Relaxed structures: Pm-3m CoAl(100) on Fm-3m HfN(100)

5 cells of CoAl(100) on 4 of HfN(100), with [02-1] along [011]; the film is strained by +1.4% and +1.4% in the plane and −0.5% along its normal. The learned potential PET-MAD placed the film on the substrate, for up to three pairs of terminations. DFT then relaxed up to 6 Å on each side of the interface, with the rest of the substrate held and the rest of the film rigid, and the same atoms of each slab alone.

The interface (25 Al, 25 Co, 24 Hf and 24 N atoms), relaxed in r2SCAN+rVV10:
98
Lattice="6.3839 0 0 0 6.3839 0 0 0 40.32" pbc="T T F"
N 0.007 0 7.262
N 3.199 0 7.262
N 0.007 3.192 7.262
N 3.199 3.192 7.262
Hf 1.601 1.596 7.463
Hf 4.793 1.596 7.463
Hf 1.601 4.788 7.463
Hf 4.793 4.788 7.463
N 1.6 1.595 9.601
N 4.792 1.595 9.601
Hf 0.002 3.191 9.623
Hf 3.194 3.191 9.623
N 1.6 4.787 9.601
N 4.792 4.787 9.601
Hf 0.002 6.383 9.623
Hf 3.194 6.383 9.623
N 0 0 11.875
N 3.192 0 11.875
Hf 1.596 1.596 11.875
Hf 4.788 1.596 11.875
N 0 3.192 11.875
N 3.192 3.192 11.875
Hf 1.596 4.788 11.875
Hf 4.788 4.788 11.875
Hf 3.192 0 14.137
Hf 6.383 0.001 14.128
N 1.597 1.597 14.112
N 4.786 1.599 14.112
Hf 0 3.192 14.137
Hf 3.191 3.193 14.136
N 1.597 4.787 14.111
N 4.786 4.787 14.112
Hf 1.6 1.597 16.372
Hf 4.787 1.602 16.372
N 3.191 3.193 16.437
Hf 1.596 4.785 16.372
Hf 4.783 4.788 16.372
N 3.192 0.001 16.471
N 6.383 0.001 16.455
N 0 3.193 16.471
N 1.598 1.586 18.559
N 4.799 1.6 18.559
N 1.583 4.787 18.559
N 4.785 4.801 18.559
Hf 6.383 0 18.728
Hf 3.191 3.194 18.737
Hf 3.191 0.002 18.8
Hf 0 3.192 18.8
Co 2.121 1.489 20.48
Co 4.896 2.125 20.479
Co 1.484 4.267 20.48
Co 4.262 4.902 20.479
Co 6.382 0.007 20.98
Al 3.191 3.197 21.831
Al 4.346 0.54 21.97
Al 0.534 2.043 21.969
Al 5.848 4.355 21.971
Al 2.034 5.853 21.97
Co 2.518 1.331 23.344
Co 5.056 2.525 23.344
Co 1.325 3.869 23.344
Co 3.862 5.063 23.344
Co 6.382 0.005 23.443
Al 4.453 0.632 24.752
Al 0.625 1.934 24.752
Al 3.191 3.197 24.753
Al 5.755 4.46 24.752
Al 1.927 5.763 24.752
Co 6.382 0.005 26.156
Co 2.552 1.282 26.156
Co 5.106 2.559 26.156
Co 1.275 3.836 26.156
Co 3.829 5.112 26.156
Al 4.467 0.644 27.557
Al 0.637 1.92 27.557
Al 3.19 3.197 27.557
Al 5.744 4.474 27.557
Al 1.914 5.751 27.557
Co 6.383 0.005 28.95
Co 2.553 1.282 28.95
Co 5.106 2.559 28.95
Co 1.276 3.836 28.95
Co 3.83 5.113 28.95
Al 4.466 0.644 30.326
Al 0.636 1.921 30.326
Al 3.189 3.197 30.326
Al 5.743 4.474 30.326
Al 1.913 5.751 30.326
Co 6.381 0.005 31.776
Co 2.55 1.282 31.776
Co 5.104 2.558 31.776
Co 1.273 3.835 31.776
Co 3.827 5.112 31.776
Al 4.463 0.645 33.075
Al 0.632 1.922 33.075
Al 3.186 3.199 33.075
Al 5.739 4.475 33.075
Al 1.909 5.752 33.075

The strained slab of Pm-3m CoAl(100) alone (25 Al and 25 Co atoms), relaxed in r2SCAN+rVV10:
50
Lattice="6.3839 0 0 0 6.3839 0 0 0 25.6" pbc="T T F"
Co 6.383 0.008 6.625
Co 2.553 1.284 6.625
Co 5.106 2.561 6.625
Co 1.276 3.838 6.625
Co 3.83 5.115 6.625
Al 4.468 0.646 7.863
Al 0.638 1.923 7.863
Al 3.191 3.2 7.863
Al 5.745 4.476 7.863
Al 1.914 5.753 7.863
Co -0.001 0.007 9.313
Co 2.553 1.284 9.313
Co 5.107 2.561 9.313
Co 1.276 3.838 9.313
Co 3.83 5.115 9.313
Al 4.468 0.646 10.683
Al 0.638 1.923 10.683
Al 3.191 3.2 10.683
Al 5.745 4.476 10.683
Al 1.915 5.753 10.683
Co 0 0.007 12.091
Co 2.553 1.284 12.091
Co 5.107 2.561 12.091
Co 1.276 3.838 12.091
Co 3.83 5.115 12.091
Al 4.468 0.646 13.492
Al 0.638 1.923 13.492
Al 3.191 3.199 13.492
Al 5.745 4.476 13.492
Al 1.915 5.753 13.492
Co 0 0.008 14.885
Co 2.554 1.284 14.885
Co 5.107 2.561 14.885
Co 1.277 3.838 14.885
Co 3.831 5.115 14.885
Al 4.467 0.646 16.261
Al 0.637 1.923 16.261
Al 3.19 3.2 16.261
Al 5.744 4.476 16.261
Al 1.914 5.753 16.261
Co 6.382 0.007 17.711
Co 2.551 1.284 17.711
Co 5.105 2.561 17.711
Co 1.274 3.837 17.711
Co 3.828 5.114 17.711
Al 4.464 0.647 19.01
Al 0.633 1.924 19.01
Al 3.187 3.201 19.01
Al 5.74 4.478 19.01
Al 1.91 5.754 19.01
